Relaxed structures: Pnnm RuP2(010) on P42/mnm SnO2(100)

5 cells of RuP2(010) on 5 of SnO2(100), with [10-2] along [012]; the film is strained by +3.6% and −0.4% in the plane and −0.4% along its normal. The learned potential PET-MAD placed the film on the substrate, for up to three pairs of terminations. DFT then relaxed up to 6 Å on each side of the interface, with the rest of the substrate held and the rest of the film rigid, and the same atoms of each slab alone.

The interface (80 O, 80 P, 40 Ru and 40 Sn atoms), relaxed in r2SCAN+rVV10:
240
Lattice="-6.4097 4.7519 0 -3.2048 -9.5039 0 0 0 56" pbc="T T F"
O -3.206 -7.779 7.053
O -6.411 -3.027 7.053
O -3.206 -3.027 7.053
O -6.41 1.725 7.053
O -3.206 1.725 7.053
Sn -4.808 -7.183 8.088
Sn -8.013 -2.431 8.088
Sn -4.808 -2.431 8.088
Sn -1.603 -2.431 8.088
Sn -4.808 2.321 8.088
O -6.41 -6.079 8.947
O -3.205 -6.079 8.947
O -6.41 -1.327 8.947
O -3.205 -1.327 8.947
O -6.41 3.425 8.947
O -8.013 -3.779 9.605
O -4.809 -3.779 9.605
O -1.604 -3.779 9.605
O -4.809 0.973 9.605
O -1.604 0.973 9.605
Sn -3.206 -9.499 10.489
Sn -6.411 -4.747 10.489
Sn -3.206 -4.747 10.489
Sn -6.411 0.005 10.489
Sn -3.206 0.005 10.489
O -8.013 -5.681 11.397
O -4.809 -5.681 11.397
O -8.013 -0.93 11.397
O -4.809 -0.93 11.397
O -1.604 -0.93 11.397
O -3.205 -8.053 11.949
O -6.41 -3.301 11.949
O -3.205 -3.301 11.949
O -6.41 1.451 11.949
O -3.205 1.451 11.949
Sn -4.807 -7.128 12.861
Sn -8.012 -2.376 12.861
Sn -4.807 -2.376 12.861
Sn -1.602 -2.376 12.861
Sn -4.807 2.376 12.861
O -6.41 -6.204 13.785
O -3.205 -6.204 13.785
O -6.41 -1.452 13.785
O -3.205 -1.452 13.785
O -6.41 3.3 13.785
O -8.012 -3.828 14.314
O -4.807 -3.828 14.314
O -1.602 -3.828 14.314
O -4.807 0.923 14.314
O -1.602 0.924 14.314
Sn -6.41 -4.752 15.238
Sn -3.205 -4.752 15.238
Sn -6.41 0 15.238
Sn -3.205 0 15.238
Sn 0 0 15.238
O -8.012 -5.676 16.161
O -4.807 -5.676 16.161
O -8.012 -0.924 16.161
O -4.807 -0.923 16.161
O -1.602 -0.923 16.161
O -3.205 -8.052 16.69
O -6.41 -3.299 16.69
O -3.205 -3.3 16.69
O -6.41 1.452 16.69
O -3.205 1.452 16.69
Sn -4.807 -7.128 17.613
Sn -8.012 -2.376 17.613
Sn -4.807 -2.376 17.613
Sn -1.602 -2.376 17.613
Sn -4.807 2.376 17.613
O -6.41 -6.204 18.537
O -3.205 -6.204 18.537
O -6.41 -1.452 18.537
O -3.205 -1.452 18.537
O -6.41 3.3 18.537
O -8.012 -3.828 19.066
O -4.807 -3.828 19.066
O -1.602 -3.828 19.066
O -4.807 0.923 19.066
O -1.602 0.924 19.066
Sn -6.41 -4.752 19.989
Sn -3.205 -4.752 19.989
Sn -6.41 0 19.989
Sn -3.205 0 19.989
Sn 0 0 19.989
O -8.018 -5.665 20.923
O -4.808 -5.648 20.906
O -8.006 -0.912 20.913
O -4.811 -0.92 20.911
O -1.596 -0.946 20.91
O -3.242 -8.019 21.403
O -6.367 -3.263 21.39
O -3.245 1.461 21.432
O -3.187 -3.318 21.455
O -6.399 1.42 21.491
Sn -4.868 -7.069 22.338
Sn -8.002 -2.416 22.282
Sn -4.779 -2.361 22.352
Sn -1.597 -2.422 22.392
Sn -4.807 2.393 22.419
O -3.173 -1.396 23.228
O -3.173 -6.255 23.255
O -6.442 -6.178 23.323
O -6.421 -1.55 23.348
O -6.441 3.266 23.326
O -7.964 -3.969 23.599
O -1.628 0.966 23.704
O -4.729 -3.841 23.77
O -1.645 -3.897 23.949
O -4.867 0.837 23.897
Sn -3.185 -9.34 24.566
Sn -3.345 -4.943 24.749
Sn -3.143 0.019 24.726
Sn -6.448 -0.12 24.836
Sn -6.345 -4.499 24.894
O -4.986 -5.895 25.592
O -2.679 -7.589 25.718
O -1.402 -0.54 25.743
O -5.064 3.711 25.686
O -3.817 -1.779 25.762
P -2.579 -4.584 27.127
P -8.48 -2.713 27.146
P -3.599 1.115 27.093
P -7.775 -5.589 27.179
P -3.287 -1.805 27.222
Ru -5.746 -6.362 27.724
Ru -6.524 -3.723 27.702
Ru -7.013 -0.886 27.699
Ru -1.212 -2.904 27.838
Ru -1.797 -0.24 27.855
P -5.478 0.803 28.374
P -3.8 -7.72 28.466
P -4.319 -4.803 28.462
P -5.023 -2.084 28.496
P -6.226 3.624 28.547
P -6.481 -6.723 29.853
P -7.171 -3.892 29.901
P -1.987 -2.997 29.934
P -7.781 -1.071 29.882
P -2.603 -0.163 29.929
Ru -3.397 -4.717 30.631
Ru -4.639 0.973 30.613
Ru -2.792 -7.565 30.652
Ru -4.066 -1.895 30.654
Ru -5.314 3.821 30.663
P -4.807 -6.473 31.366
P -5.451 -3.639 31.375
P -6.065 -0.772 31.355
P -0.937 0.159 31.405
P -6.678 2.051 31.378
P -7.687 -5.528 32.827
P -2.559 -4.578 32.827
P -8.328 -2.677 32.827
P -3.2 -1.727 32.827
P -3.841 1.124 32.827
Ru -5.647 -6.628 33.566
Ru -6.288 -3.777 33.566
Ru -1.161 -2.827 33.566
Ru -6.929 -0.926 33.566
Ru -1.802 0.024 33.566
P -3.605 -7.72 34.295
P -4.246 -4.869 34.295
P -4.887 -2.017 34.295
P -5.528 0.834 34.295
P -6.169 3.685 34.295
P -6.494 -6.765 35.762
P -7.135 -3.914 35.762
P -2.007 -2.964 35.762
P -7.776 -1.063 35.762
P -2.648 -0.112 35.762
Ru -2.762 -7.574 36.497
Ru -3.403 -4.723 36.497
Ru -4.044 -1.872 36.497
Ru -4.685 0.979 36.497
Ru -5.326 3.83 36.497
P -4.805 -6.48 37.231
P -5.446 -3.629 37.231
P -6.087 -0.778 37.231
P -0.959 0.173 37.231
P -6.728 2.074 37.231
P -7.687 -5.528 38.693
P -2.559 -4.578 38.693
P -8.328 -2.677 38.693
P -3.2 -1.727 38.693
P -3.841 1.124 38.693
Ru -5.647 -6.628 39.431
Ru -6.288 -3.777 39.431
Ru -1.161 -2.827 39.431
Ru -6.929 -0.926 39.431
Ru -1.802 0.024 39.431
P -3.605 -7.72 40.16
P -4.246 -4.869 40.16
P -4.887 -2.017 40.16
P -5.528 0.834 40.16
P -6.169 3.685 40.16
P -6.494 -6.765 41.627
P -7.135 -3.914 41.627
P -2.007 -2.964 41.627
P -7.776 -1.063 41.627
P -2.648 -0.112 41.627
Ru -2.762 -7.574 42.362
Ru -3.403 -4.723 42.362
Ru -4.044 -1.872 42.362
Ru -4.685 0.979 42.362
Ru -5.326 3.83 42.362
P -4.805 -6.48 43.096
P -5.446 -3.629 43.096
P -6.087 -0.778 43.096
P -0.959 0.173 43.096
P -6.728 2.074 43.096
P -7.671 -5.53 44.56
P -2.544 -4.58 44.56
P -8.312 -2.679 44.56
P -3.184 -1.729 44.56
P -3.826 1.123 44.56
Ru -5.65 -6.621 45.273
Ru -6.291 -3.769 45.273
Ru -1.163 -2.819 45.273
Ru -6.932 -0.918 45.273
Ru -1.804 0.032 45.273
P -3.607 -7.72 46.019
P -4.248 -4.868 46.019
P -4.889 -2.017 46.019
P -5.53 0.834 46.019
P -6.171 3.685 46.019
P -6.525 -6.769 47.482
P -7.165 -3.918 47.482
P -2.038 -2.968 47.482
P -7.807 -1.067 47.482
P -2.679 -0.117 47.482
Ru -2.811 -7.581 48.115
Ru -3.452 -4.73 48.115
Ru -4.093 -1.879 48.115
Ru -4.734 0.973 48.115
Ru -5.375 3.824 48.115
P -4.797 -6.518 48.873
P -5.438 -3.667 48.873
P -6.079 -0.816 48.873
P -0.951 0.135 48.873
P -6.72 2.036 48.873

The strained slab of Pnnm RuP2(010) alone (80 P and 40 Ru atoms), relaxed in r2SCAN+rVV10:
120
Lattice="-6.4097 4.7519 0 -3.2048 -9.5039 0 0 0 35.84" pbc="T T F"
P -7.643 -5.481 6.922
P -2.515 -4.531 6.922
P -8.284 -2.63 6.921
P -3.156 -1.679 6.921
P -3.797 1.171 6.921
Ru -5.683 -6.54 7.791
Ru -6.324 -3.689 7.792
Ru -1.196 -2.738 7.791
Ru -6.965 -0.837 7.791
Ru -1.837 0.113 7.792
P -3.565 -7.635 8.381
P -4.207 -4.784 8.381
P -4.847 -1.933 8.381
P -5.488 0.918 8.381
P -6.13 3.77 8.381
P -6.445 -6.678 9.857
P -7.086 -3.827 9.857
P -1.958 -2.877 9.857
P -7.727 -0.976 9.857
P -2.599 -0.025 9.857
Ru -2.718 -7.48 10.597
Ru -8.487 -5.579 10.597
Ru -3.359 -4.629 10.597
Ru -4 -1.778 10.597
Ru -4.641 1.074 10.597
P -4.741 -6.393 11.325
P -5.382 -3.541 11.325
P -6.023 -0.69 11.325
P -0.895 0.26 11.325
P -6.664 2.161 11.325
P -7.648 -5.435 12.782
P -2.521 -4.484 12.782
P -8.289 -2.584 12.782
P -3.162 -1.633 12.782
P -3.803 1.218 12.782
Ru -5.609 -6.535 13.521
Ru -6.25 -3.684 13.521
Ru -1.122 -2.733 13.521
Ru -6.891 -0.832 13.521
Ru -1.763 0.118 13.521
P -3.566 -7.626 14.25
P -4.207 -4.775 14.25
P -4.848 -1.924 14.25
P -5.489 0.928 14.25
P -6.13 3.779 14.25
P -6.455 -6.671 15.716
P -7.096 -3.82 15.716
P -1.968 -2.87 15.716
P -7.737 -0.969 15.716
P -2.609 -0.019 15.716
Ru -2.723 -7.481 16.451
Ru -8.492 -5.58 16.451
Ru -3.364 -4.63 16.451
Ru -4.005 -1.778 16.451
Ru -4.646 1.073 16.451
P -4.766 -6.386 17.186
P -5.407 -3.535 17.186
P -6.048 -0.684 17.186
P -0.92 0.266 17.186
P -6.689 2.167 17.186
P -7.648 -5.435 18.647
P -2.521 -4.484 18.647
P -8.289 -2.584 18.647
P -3.162 -1.633 18.647
P -3.803 1.218 18.647
Ru -5.609 -6.535 19.386
Ru -6.25 -3.684 19.386
Ru -1.122 -2.733 19.386
Ru -6.891 -0.832 19.386
Ru -1.763 0.118 19.386
P -3.566 -7.626 20.115
P -4.207 -4.775 20.115
P -4.848 -1.924 20.115
P -5.489 0.928 20.115
P -6.13 3.779 20.115
P -6.455 -6.671 21.582
P -7.096 -3.82 21.582
P -1.968 -2.87 21.582
P -7.737 -0.969 21.582
P -2.609 -0.019 21.582
Ru -2.723 -7.481 22.317
Ru -8.492 -5.58 22.317
Ru -3.364 -4.63 22.317
Ru -4.005 -1.778 22.317
Ru -4.646 1.073 22.317
P -4.766 -6.386 23.051
P -5.407 -3.535 23.051
P -6.048 -0.684 23.051
P -0.92 0.266 23.051
P -6.689 2.167 23.051
P -7.633 -5.437 24.514
P -2.505 -4.486 24.514
P -8.273 -2.585 24.514
P -3.146 -1.635 24.514
P -3.787 1.216 24.514
Ru -5.611 -6.527 25.228
Ru -6.252 -3.676 25.228
Ru -1.124 -2.725 25.228
Ru -6.893 -0.825 25.228
Ru -1.765 0.126 25.228
P -3.568 -7.626 25.974
P -4.209 -4.775 25.974
P -4.85 -1.924 25.974
P -5.491 0.928 25.974
P -6.132 3.779 25.974
P -6.486 -6.676 27.437
P -7.127 -3.825 27.437
P -1.999 -2.874 27.437
P -7.768 -0.974 27.437
P -2.64 -0.023 27.437
Ru -2.772 -7.487 28.07
Ru -3.413 -4.636 28.07
Ru -4.054 -1.785 28.07
Ru -4.695 1.066 28.07
Ru -5.336 3.917 28.07
P -4.758 -6.424 28.828
P -5.399 -3.573 28.828
P -6.04 -0.722 28.828
P -0.913 0.228 28.828
P -6.681 2.129 28.828
